Relaxed point defects in CaTe3 (P-421m)

Each is one defect in a periodic cell, named by the atoms that it adds and removes. Nearby atoms may have rearranged, and its site needn't be the most stable one. Unless it was free, the lattice is the bulk crystal's, which may come from another functional.

One Te vacancy (Ca12Te35, charge -2), loosely relaxed in r2SCAN:
47
Lattice="7.8274 7.8274 0 -7.8274 7.8274 0 0 0 12.5259" pbc="T T T"
Ca 2.514 4.293 0.072
Ca 0.85 8.226 0.11
Te -0.137 11.527 0.3
Te -0.759 2.784 0.737
Te -2.645 5.83 1.933
Te 5.077 5.695 2.089
Te -5.234 9.529 2.095
Te 1.175 13.522 2.075
Te 1.073 5.924 2.25
Te -1.197 9.727 2.166
Te 3.031 9.667 2.157
Te -3.707 7.646 3.827
Te -0.367 3.605 3.869
Te 4.37 7.639 3.97
Ca 3.25 12.171 4.148
Ca 2.876 4.452 4.215
Ca -7.07 8.21 4.24
Ca 1.056 8.279 4.286
Te -0.076 11.554 4.473
Te -1.206 1.94 6.153
Te -2.569 5.848 6.221
Te 1.243 13.533 6.237
Te 5.211 5.765 6.311
Te -5.073 9.641 6.257
Te -1.172 9.707 6.285
Te 1.165 5.853 6.361
Te 2.917 9.662 6.397
Te -3.74 7.673 8.027
Te 4.216 7.608 8.193
Ca -7.08 8.28 8.33
Ca 3.192 12.154 8.34
Ca 2.982 4.432 8.368
Ca 0.91 8.208 8.404
Te -0.217 3.753 8.458
Te -0.159 11.513 8.644
Te -1.3 1.938 10.44
Te 1.01 5.775 10.42
Te -2.669 5.851 10.416
Te -5.158 9.656 10.434
Te 1.168 13.513 10.371
Te 5.056 5.64 10.55
Te 2.792 9.595 10.522
Te -1.263 9.711 10.491
Te 4.068 7.563 12.337
Te -3.807 7.659 12.251
Ca -7.072 8.084 12.418
Ca 3.17 12.104 12.491

One Te vacancy (Ca12Te35, charge -4), loosely relaxed in r2SCAN:
47
Lattice="7.8274 7.8274 0 -7.8274 7.8274 0 0 0 12.5259" pbc="T T T"
Ca 2.46 4.331 0.003
Ca 0.735 8.237 0.082
Ca 2.85 12.056 0.157
Te -0.289 11.552 0.33
Te -0.773 2.512 0.83
Te -2.749 5.773 2.02
Te -5.027 9.646 1.989
Te 4.976 5.706 2.082
Te 0.939 5.971 2.171
Te 2.914 9.662 2.193
Te -1.243 9.758 2.239
Te 1.046 13.649 2.152
Te -0.465 3.516 3.802
Te -3.666 7.735 3.929
Te 4.286 7.647 3.964
Ca 2.759 4.481 4.1
Ca -6.902 8.41 4.114
Ca 3.122 12.196 4.165
Ca 0.973 8.299 4.297
Te -0.116 11.613 4.597
Te -2.535 5.814 6.039
Te -5.021 9.939 5.99
Te -1.17 1.851 6.092
Te 5.188 5.84 6.291
Te 1.124 5.903 6.329
Te 1.306 13.576 6.315
Te -1.244 9.718 6.375
Te 2.879 9.732 6.424
Te -3.436 7.395 8.151
Te 4.177 7.669 8.168
Ca -6.674 8.461 8.153
Te -0.221 3.748 8.349
Ca 2.97 4.422 8.275
Ca 0.848 8.236 8.383
Ca 3.403 12.226 8.475
Te -0.124 11.576 8.687
Te 0.932 5.793 10.328
Te -5.004 9.778 10.345
Te -1.196 1.868 10.375
Te 1.227 13.569 10.357
Te 5.014 5.705 10.514
Te 2.701 9.586 10.533
Te -1.324 9.766 10.517
Te -2.618 4.926 11.061
Te -3.576 7.339 12.21
Te 3.971 7.596 12.297
Ca -6.734 8.159 12.367

One Te vacancy (Ca12Te35, charge -1, atomic moments summing to 0.6 μB), loosely relaxed in r2SCAN:
47
Lattice="7.8274 7.8274 0 -7.8274 7.8274 0 0 0 12.5259" pbc="T T T"
Ca 2.573 4.302 0.068
Ca 0.85 8.207 0.102
Te -0.796 2.903 0.305
Te -0.154 11.535 0.277
Te -2.645 5.872 1.966
Te 5.041 5.647 2.123
Te -5.288 9.557 2.103
Te 3.017 9.632 2.148
Te 1.131 13.544 2.086
Te 0.968 5.809 2.239
Te -1.206 9.724 2.153
Te -3.743 7.662 3.886
Te 4.299 7.595 4.013
Te -0.564 3.541 4.086
Ca 3.229 12.167 4.144
Ca 2.814 4.366 4.212
Ca 1.031 8.262 4.248
Ca -7.168 8.265 4.258
Te -0.1 11.549 4.44
Te -2.548 5.877 6.171
Te -5.048 9.62 6.239
Te 1.234 13.527 6.234
Te 5.198 5.736 6.312
Te -1.155 9.686 6.284
Te -1.201 1.958 6.377
Te 1.219 5.862 6.41
Te 2.928 9.659 6.356
Te -3.684 7.643 8.068
Te 4.248 7.587 8.226
Ca -6.958 8.221 8.34
Ca 3.183 12.158 8.329
Te -0.165 3.952 8.425
Ca 3.065 4.366 8.401
Ca 0.969 8.256 8.423
Te -0.149 11.503 8.59
Te -1.288 1.9 10.276
Te 1.089 5.819 10.403
Te -2.647 5.867 10.421
Te -5.157 9.674 10.449
Te 1.192 13.495 10.385
Te 5.11 5.691 10.533
Te -1.23 9.714 10.475
Te 2.823 9.609 10.556
Te -3.789 7.68 12.282
Te 4.068 7.543 12.393
Ca -7.066 8.08 12.41
Ca 3.167 12.115 12.516

One Te vacancy (Ca12Te35, charge -3, atomic moments summing to 0.6 μB), loosely relaxed in r2SCAN:
47
Lattice="7.8274 7.8274 0 -7.8274 7.8274 0 0 0 12.5259" pbc="T T T"
Ca 2.454 4.289 0.04
Ca 0.809 8.219 0.084
Ca 3.028 12.071 0.078
Te -0.206 11.537 0.297
Te -0.735 2.733 0.552
Te -2.736 5.849 2.02
Te 4.985 5.66 2.107
Te -5.203 9.577 2.052
Te 1.077 13.588 2.115
Te 0.952 5.928 2.197
Te 2.964 9.65 2.17
Te -1.233 9.754 2.189
Te -0.49 3.519 3.883
Te -3.739 7.72 3.933
Te 4.301 7.622 3.984
Ca 2.733 4.435 4.162
Ca -7.015 8.305 4.225
Ca 3.164 12.175 4.155
Ca 1.002 8.274 4.288
Te -0.106 11.578 4.511
Te -2.533 5.811 6.084
Te -5.031 9.799 6.119
Te -1.193 1.897 6.184
Te 5.195 5.797 6.296
Te -1.193 9.715 6.329
Te 1.268 13.549 6.289
Te 1.156 5.901 6.376
Te 2.909 9.701 6.397
Te -3.53 7.478 8.076
Te 4.226 7.639 8.191
Ca 3.012 4.418 8.329
Ca -6.828 8.372 8.257
Te -0.188 3.81 8.378
Ca 0.922 8.247 8.405
Ca 3.31 12.202 8.403
Te -0.123 11.54 8.642
Te -1.234 1.88 10.334
Te 1.015 5.801 10.363
Te -5.04 9.698 10.4
Te 1.207 13.524 10.366
Te 5.071 5.694 10.529
Te 2.793 9.602 10.543
Te -1.269 9.731 10.49
Te -2.62 5.441 10.788
Te -3.723 7.541 12.298
Te 4.036 7.571 12.343
Ca -6.928 8.1 12.364

One interstitial Ca atom (Ca13Te36, charge +2), relaxed in r2SCAN:
49
Lattice="7.8274 7.8274 0 -7.8274 7.8274 0 0 0 12.5259" pbc="T T T"
Te -4.771 5.812 0.026
Ca -7.028 8.336 0.014
Te -0.103 11.61 0.154
Te -0.049 3.869 0.274
Te 5.204 5.905 2.012
Te -1.154 9.797 2.044
Te -1.189 1.986 2.075
Te 1.171 5.826 2.056
Te -2.594 6.053 2.128
Te -5.048 9.676 2.122
Te 2.765 9.729 2.135
Te 1.022 13.63 2.254
Te 4.071 7.722 3.889
Ca 3.134 4.356 4.131
Te -3.75 7.764 4.104
Ca 0.78 8.292 4.204
Ca -7.097 8.355 4.249
Ca 3.204 12.181 4.17
Te -0.164 11.653 4.425
Te -0.183 3.851 4.506
Te 1.178 5.748 6.238
Te 5.166 5.88 6.173
Te 2.734 9.656 6.244
Te -1.301 2.022 6.312
Te -2.661 5.956 6.275
Te -5.081 9.642 6.293
Te -1.335 9.8 6.254
Te 1.136 13.468 6.324
Te 4.06 7.689 8.033
Ca 3.098 4.317 8.339
Te -3.745 7.73 8.264
Ca 0.771 8.279 8.33
Ca -7.005 8.364 8.396
Te -0.206 11.609 8.383
Ca 3.252 12.144 8.363
Te -0.21 3.864 8.551
Te 5.204 5.884 10.326
Te 2.771 9.643 10.332
Te 1.028 13.572 10.349
Te -1.184 1.956 10.377
Te 1.119 5.787 10.392
Te -2.651 5.935 10.548
Te -5.03 9.711 10.469
Te -1.147 9.805 10.511
Te 4.121 7.61 12.216
Ca 3.138 4.403 12.445
Ca 0.952 8.336 12.518
Ca -3.121 8.458 12.499
Ca 4.618 10.939 12.465

One interstitial Te atom (Ca12Te37, charge +2), relaxed in r2SCAN:
49
Lattice="7.8274 7.8274 0 -7.8274 7.8274 0 0 0 12.5259" pbc="T T T"
Te 0.099 3.973 0.089
Te -0.032 11.685 0.368
Te 1.418 5.689 2.026
Te -2.318 6.25 2.013
Te 4.453 10.739 2.043
Te 1.484 13.531 2.041
Te -0.708 1.886 2.053
Te 5.42 5.906 2.054
Te 2.293 9.008 2.135
Te -5.271 9.632 2.051
Te -1.312 9.902 2.091
Te -3.78 7.795 3.85
Te 4.023 7.39 3.955
Ca 3.326 4.25 4.142
Ca -7.303 7.893 4.334
Ca 0.166 7.908 4.388
Ca 3.274 12.323 4.373
Te -0.111 11.624 4.543
Te -0.033 3.886 4.632
Te -2.497 6.068 6.196
Te -5.313 9.58 6.197
Te 2.502 9.551 6.176
Te -1.452 2.082 6.257
Te 5.323 5.956 6.29
Te -1.48 9.943 6.325
Te 1.342 5.679 6.392
Te 1.285 13.487 6.389
Te -3.809 7.83 7.957
Te 3.96 7.779 7.989
Ca 3.425 4.141 8.292
Ca 3.392 11.946 8.29
Ca -7.301 8.225 8.366
Ca 0.564 8.321 8.414
Te -0.21 3.72 8.638
Te -0.153 11.596 8.677
Te -2.443 6.055 10.238
Te 1.359 13.523 10.25
Te 5.36 5.987 10.258
Te 1.335 5.608 10.417
Te -5.228 9.609 10.376
Te -1.383 2.029 10.517
Te 2.581 9.567 10.539
Te -1.419 9.975 10.545
Te 4.099 7.603 12.126
Te -3.697 7.772 12.064
Ca -4.454 4.538 12.218
Ca -7.112 7.972 12.339
Ca 3.475 4.285 12.437
Ca 0.372 8.01 12.388

One interstitial Te atom (Ca12Te37, charge +4), relaxed in r2SCAN:
49
Lattice="7.8274 7.8274 0 -7.8274 7.8274 0 0 0 12.5259" pbc="T T T"
Ca 2.998 12.108 0.034
Ca 3.215 4.457 0.078
Te 3.896 7.78 0.145
Ca 0.533 8.08 0.079
Te -0.266 11.541 0.056
Te 0.962 1.852 0.603
Te -2.541 5.796 2.025
Te -4.127 9.847 1.977
Te 2.652 9.581 2.142
Te 1.238 13.565 2.137
Te 1.248 5.671 2.226
Te 5.215 5.967 2.238
Te -1.189 9.84 2.183
Te -1.196 1.886 2.395
Te 0.017 3.869 4.149
Te -3.503 7.443 4.082
Ca -6.901 8.131 4.22
Ca 3.227 12.086 4.179
Ca 3.384 4.36 4.305
Ca 0.747 8.083 4.292
Te 4.15 7.718 4.36
Te -0.081 11.768 4.373
Te -1.229 1.964 6.183
Te -1.292 9.866 6.192
Te -2.526 5.846 6.285
Te -5.075 9.564 6.321
Te 2.707 9.578 6.298
Te 1.289 13.51 6.28
Te 1.35 5.648 6.412
Te 5.314 6.043 6.478
Te -0.22 3.804 8.054
Te -3.746 7.749 8.13
Ca -7.164 8.183 8.34
Ca 0.596 8.26 8.326
Ca 3.36 4.126 8.413
Te 3.994 7.749 8.437
Ca 3.119 11.953 8.352
Te -0.213 11.57 8.465
Te -1.592 2.03 10.123
Te -2.819 5.681 10.42
Te -5.135 9.548 10.423
Te -1.443 9.877 10.411
Te 1.133 13.491 10.389
Te 1.207 5.678 10.508
Te 5.058 5.903 10.504
Te 2.516 9.539 10.561
Te -0.692 4.067 11.83
Te -3.674 7.607 12.334
Ca -0.674 14.927 12.512

One interstitial Te atom (Ca12Te37, charge -2), loosely relaxed in r2SCAN:
49
Lattice="7.8274 7.8274 0 -7.8274 7.8274 0 0 0 12.5259" pbc="T T T"
Ca 3.184 4.218 0.046
Te -0.136 3.822 0.109
Te -4.419 6.192 0.1
Te 4.296 7.614 0.06
Ca -6.779 8.54 0.08
Ca 1.162 7.866 0.157
Te -1.523 11.534 0.201
Te 2.877 9.658 1.998
Te -1.199 2.093 2.132
Te 1.135 13.925 2.062
Te 1.322 5.612 2.223
Te -4.842 9.772 2.228
Te 5.32 5.885 2.295
Te -2.63 5.868 2.385
Te -1.193 8.776 2.496
Te -0.326 11.204 3.685
Ca 2.896 12.196 4.073
Ca -6.91 8.537 4.156
Ca 3.297 4.299 4.268
Te 4.313 7.772 4.328
Ca 1.175 8.191 4.296
Te -0.088 3.842 4.357
Te -3.726 7.732 4.37
Te 1.313 13.889 6.084
Te -1.141 10.011 6.203
Te -1.222 2.028 6.315
Te 1.332 5.716 6.339
Te -2.575 5.871 6.337
Te 5.371 6.014 6.347
Te -4.94 9.754 6.336
Te 2.816 9.861 6.254
Te 0.1 12.124 7.957
Ca 0.944 8.248 8.272
Te -3.695 7.615 8.412
Ca -6.888 8.411 8.382
Ca 3.193 12.25 8.366
Te -0.138 3.761 8.46
Ca 3.275 4.238 8.471
Te 4.225 7.623 8.472
Te -1.466 10.038 9.271
Te 1.266 5.704 10.443
Te -2.512 5.929 10.379
Te 2.654 9.649 10.431
Te -4.977 9.699 10.437
Te 1.177 13.79 10.383
Te -1.261 2.049 10.46
Te 5.293 5.688 10.519
Te -1.627 8.826 11.865
Ca 1.499 11.633 12.516

Ca in place of one Te atom (Ca13Te35, charge -2), relaxed in r2SCAN:
48
Lattice="7.8274 7.8274 0 -7.8274 7.8274 0 0 0 12.5259" pbc="T T T"
Ca -0.554 4.092 0.054
Ca 0.823 8.268 0.073
Ca 2.855 12.008 0.188
Te -0.304 11.517 0.344
Te -5.053 9.74 1.867
Te -1.21 1.812 1.972
Te 1.09 5.794 1.993
Te -2.762 5.711 2.091
Te 5.143 5.867 2.158
Te 2.725 9.609 2.22
Te -1.298 9.724 2.25
Te 1.069 13.582 2.152
Ca 2.952 4.404 4.029
Te 4.076 7.653 4.033
Te -0.336 3.631 4.072
Te -3.775 7.86 4.052
Ca -7.026 8.315 4.062
Ca 0.808 8.165 4.248
Ca 3.032 12.154 4.184
Te -0.201 11.534 4.568
Te -5.046 9.797 5.93
Te -2.637 5.952 6.009
Te -1.208 1.931 6.224
Te 1.111 5.711 6.236
Te 5.15 5.837 6.246
Te 1.183 13.555 6.315
Te -1.308 9.72 6.435
Te 2.731 9.655 6.362
Te 4.065 7.671 8.093
Te -3.404 7.439 8.212
Ca -6.657 8.36 8.25
Ca 3.102 4.318 8.265
Te -0.117 3.722 8.386
Ca 0.775 8.13 8.401
Ca 3.261 12.242 8.383
Te -0.133 11.576 8.698
Te -1.079 1.85 10.319
Te 1.128 5.68 10.442
Te 5.208 5.886 10.395
Te -4.961 9.735 10.436
Te 1.22 13.556 10.42
Te 2.729 9.597 10.472
Te -1.268 9.713 10.529
Te -2.789 5.047 10.913
Te 4.123 7.707 12.243
Te -3.647 7.4 12.371
Ca -6.899 8.198 12.443
Ca 3.245 4.425 12.462

Te in place of one Ca atom (Ca11Te37, charge +2), loosely relaxed in r2SCAN:
48
Lattice="7.8274 7.8274 0 -7.8274 7.8274 0 0 0 12.5259" pbc="T T T"
Ca 0.676 8.233 0.024
Te -0.1 3.934 0.212
Te -0.306 11.596 0.191
Te -6.916 8.206 0.333
Te -1.064 1.774 1.967
Te -4.682 9.512 1.952
Te -2.557 5.642 2.112
Te 1.258 5.733 2.081
Te 5.193 5.97 2.075
Te 2.65 9.66 2.107
Te 1.147 13.572 2.053
Te -1.376 9.864 2.162
Te 4.02 7.702 3.94
Te -3.664 7.423 3.983
Ca 3.217 4.332 4.195
Ca 0.679 8.203 4.209
Ca 3.121 12.055 4.196
Ca -6.953 8.225 4.271
Te -0.086 3.684 4.464
Te -0.218 11.696 4.46
Te 1.182 5.698 6.224
Te -1.346 9.809 6.222
Te 1.176 13.55 6.244
Te -1.302 1.919 6.291
Te -2.642 5.8 6.286
Te 5.151 5.919 6.256
Te 2.605 9.603 6.285
Te -5.122 9.635 6.356
Te -3.767 7.667 8.087
Te 3.981 7.684 8.098
Ca 3.08 4.324 8.349
Ca 3.061 12.044 8.313
Ca -7.101 8.163 8.43
Ca 0.63 8.218 8.376
Te -0.245 3.616 8.63
Te -0.248 11.608 8.602
Te -2.641 5.716 10.26
Te 5.171 5.936 10.357
Te -1.41 9.823 10.448
Te 1.12 13.464 10.441
Te 1.114 5.703 10.484
Te 2.627 9.613 10.457
Te -1.24 1.896 10.576
Te -5.105 9.497 10.591
Te -3.57 7.454 12.219
Te 4.061 7.692 12.239
Ca 3.218 4.401 12.472
Ca 3.129 12.073 12.451

Te in place of one Ca atom (Ca11Te37, charge -2), relaxed in r2SCAN:
48
Lattice="7.8274 7.8274 0 -7.8274 7.8274 0 0 0 12.5259" pbc="T T T"
Ca 3.128 12.23 0.033
Te -7.79 7.82 0.087
Te -3.802 7.82 0.084
Ca 0.847 8.22 0.059
Te -0.114 11.563 0.403
Te -1.153 1.87 1.933
Te -4.975 9.77 1.889
Te 1.19 5.739 2.041
Te -2.595 5.981 2.034
Te 5.214 5.801 2.131
Te 2.884 9.633 2.175
Te -1.17 9.711 2.245
Te 1.269 13.39 2.332
Te -0.021 3.831 3.998
Te 4.166 7.58 4.015
Ca -6.799 8.328 4.016
Ca 3.189 4.316 4.142
Te -3.649 7.58 4.22
Ca 0.925 8.259 4.25
Ca 3.27 12.02 4.314
Te -0.076 11.534 4.529
Te -1.319 1.834 5.896
Te 1.158 5.772 6.086
Te -2.61 5.692 6.248
Te -5.075 9.701 6.217
Te 1.223 13.522 6.331
Te 5.181 5.79 6.368
Te 2.759 9.618 6.415
Te -1.235 9.695 6.393
Te -1.259 3.562 8.091
Te 4.061 7.615 8.232
Ca -7.088 8.265 8.226
Ca 2.886 4.393 8.258
Te -3.741 7.731 8.425
Ca 0.743 8.237 8.419
Ca 3.237 12.11 8.391
Te -0.15 11.575 8.739
Te -5.054 9.636 10.181
Te 1.065 5.757 10.426
Te -2.678 5.878 10.432
Te -1.082 1.578 10.543
Te 5.097 5.81 10.5
Te 2.783 9.618 10.542
Te 1.148 13.603 10.491
Te -1.259 9.781 10.635
Te -0.184 3.812 12.234
Ca 3.022 4.35 12.432
Te 4.039 7.611 12.425

Te in place of one Ca atom (Ca11Te37, charge -4), relaxed in r2SCAN:
48
Lattice="7.8274 7.8274 0 -7.8274 7.8274 0 0 0 12.5259" pbc="T T T"
Te -0.121 15.299 0.01
Te -0.27 3.519 0.115
Ca 0.803 8.201 0.053
Te -0.101 11.558 0.341
Te -1.048 1.435 1.946
Te -2.681 5.955 1.9
Te 0.971 5.841 2.136
Te 2.909 9.629 2.106
Te -5.082 9.726 2.126
Te 5.035 5.67 2.178
Te -1.17 9.733 2.155
Te 1.255 13.392 2.318
Te -3.645 7.734 3.89
Te 4.184 7.637 3.987
Ca 2.755 4.466 4.21
Ca -6.897 8.301 4.207
Ca 3.465 12.087 4.189
Te -0.715 3.723 4.261
Ca 0.952 8.33 4.253
Te -0.004 11.559 4.491
Te -2.449 5.849 6.224
Te -5.037 9.754 6.247
Te 1.334 13.522 6.231
Te -1.256 1.842 6.279
Te 5.178 5.78 6.299
Te 1.223 6.104 6.283
Te -1.181 9.664 6.312
Te 2.907 9.715 6.354
Te -3.682 7.667 8.103
Te 4.202 7.648 8.184
Ca 2.795 4.474 8.293
Ca 3.364 12.168 8.304
Te -0.508 3.694 8.444
Ca -6.907 8.34 8.373
Ca 0.915 8.287 8.39
Te -0.058 11.513 8.612
Te -5.04 9.795 10.347
Te 1.254 13.488 10.277
Te 5.01 5.677 10.45
Te 0.926 5.759 10.437
Te -2.674 5.994 10.442
Te 2.841 9.637 10.535
Te -1.211 9.781 10.535
Te -1.041 1.465 10.596
Te -3.946 7.814 12.242
Te 3.978 7.537 12.34
Ca 2.805 4.379 12.523
Ca 3.1 12.223 12.504

Te in place of one Ca atom (Ca11Te37, charge +1, atomic moments summing to 0.6 μB), relaxed in r2SCAN:
48
Lattice="7.8274 7.8274 0 -7.8274 7.8274 0 0 0 12.5259" pbc="T T T"
Ca 0.76 8.159 0.021
Te -0.176 11.638 0.182
Te -6.847 8.597 1.146
Te -4.226 9.799 1.948
Te -1.339 2.031 1.992
Te -2.585 5.791 2.012
Te 1.23 5.686 2.072
Te 5.285 5.94 2.136
Te 2.741 9.608 2.141
Te -1.207 9.741 2.119
Te 1.235 13.349 2.197
Te -3.682 7.408 4.091
Te 4.1 7.634 4.052
Te -0.129 3.769 4.158
Ca 3.218 4.364 4.185
Ca -7.163 8.03 4.283
Ca 0.74 8.156 4.253
Ca 3.189 11.974 4.266
Te -0.192 11.582 4.52
Te -1.396 1.979 6.139
Te 1.149 5.676 6.214
Te -5.211 9.563 6.177
Te -2.693 5.768 6.253
Te 5.174 5.875 6.338
Te 2.63 9.561 6.336
Te -1.384 9.731 6.306
Te 1.159 13.46 6.32
Te 3.972 7.654 8.208
Te -3.888 7.767 8.177
Te -0.331 3.693 8.258
Ca 3.092 4.218 8.271
Ca -7.232 8.173 8.421
Ca 0.609 8.244 8.38
Ca 3.064 12.009 8.375
Te -0.227 11.53 8.69
Te -2.693 5.831 10.224
Te -1.348 2.057 10.334
Te -5.146 9.532 10.292
Te 1.154 5.704 10.394
Te 5.186 5.895 10.396
Te 2.658 9.549 10.485
Te 1.112 13.448 10.492
Te -1.362 9.764 10.583
Te -3.732 7.529 12.187
Te -0.129 3.937 12.302
Te 4.111 7.655 12.334
Ca 3.204 4.401 12.413
Ca 3.154 12.08 12.485

Te in place of one Ca atom (Ca11Te37, charge -1, atomic moments summing to 0.6 μB), relaxed in r2SCAN:
48
Lattice="7.8274 7.8274 0 -7.8274 7.8274 0 0 0 12.5259" pbc="T T T"
Ca 3.151 12.197 0.048
Ca 0.831 8.233 0.05
Te 0.015 15.626 0.081
Te -0.102 11.569 0.348
Te -1.148 1.841 1.912
Te 1.183 5.7 2.032
Te -4.937 9.682 2.047
Te 5.211 5.828 2.068
Te -2.579 5.973 2.05
Te 2.88 9.65 2.168
Te -1.185 9.759 2.205
Te 1.254 13.405 2.306
Te 4.202 7.615 3.97
Te -0.039 3.822 4.105
Ca 3.228 4.3 4.131
Ca -6.861 8.282 4.095
Te -3.632 7.608 4.153
Ca 0.875 8.286 4.204
Ca 3.292 12.056 4.305
Te -0.093 11.562 4.487
Te -1.354 1.9 5.977
Te 1.179 5.775 6.04
Te -2.599 5.787 6.319
Te 5.171 5.788 6.349
Te -5.082 9.679 6.275
Te 1.237 13.519 6.307
Te 2.748 9.611 6.387
Te -1.274 9.729 6.353
Te -0.851 3.546 8.19
Te 4.028 7.611 8.184
Ca 2.828 4.361 8.288
Ca -7.084 8.21 8.266
Te -3.745 7.749 8.361
Ca 0.702 8.212 8.391
Ca 3.233 12.132 8.404
Te -0.165 11.574 8.696
Te -5.084 9.594 10.269
Te 1.02 5.744 10.437
Te -1.124 1.617 10.547
Te 5.07 5.798 10.47
Te -2.699 5.952 10.474
Te 2.776 9.628 10.497
Te 1.151 13.556 10.48
Te -1.262 9.8 10.614
Te -0.166 3.823 12.396
Ca 3.054 4.281 12.437
Te 4.027 7.628 12.353
Te -3.845 7.769 12.506
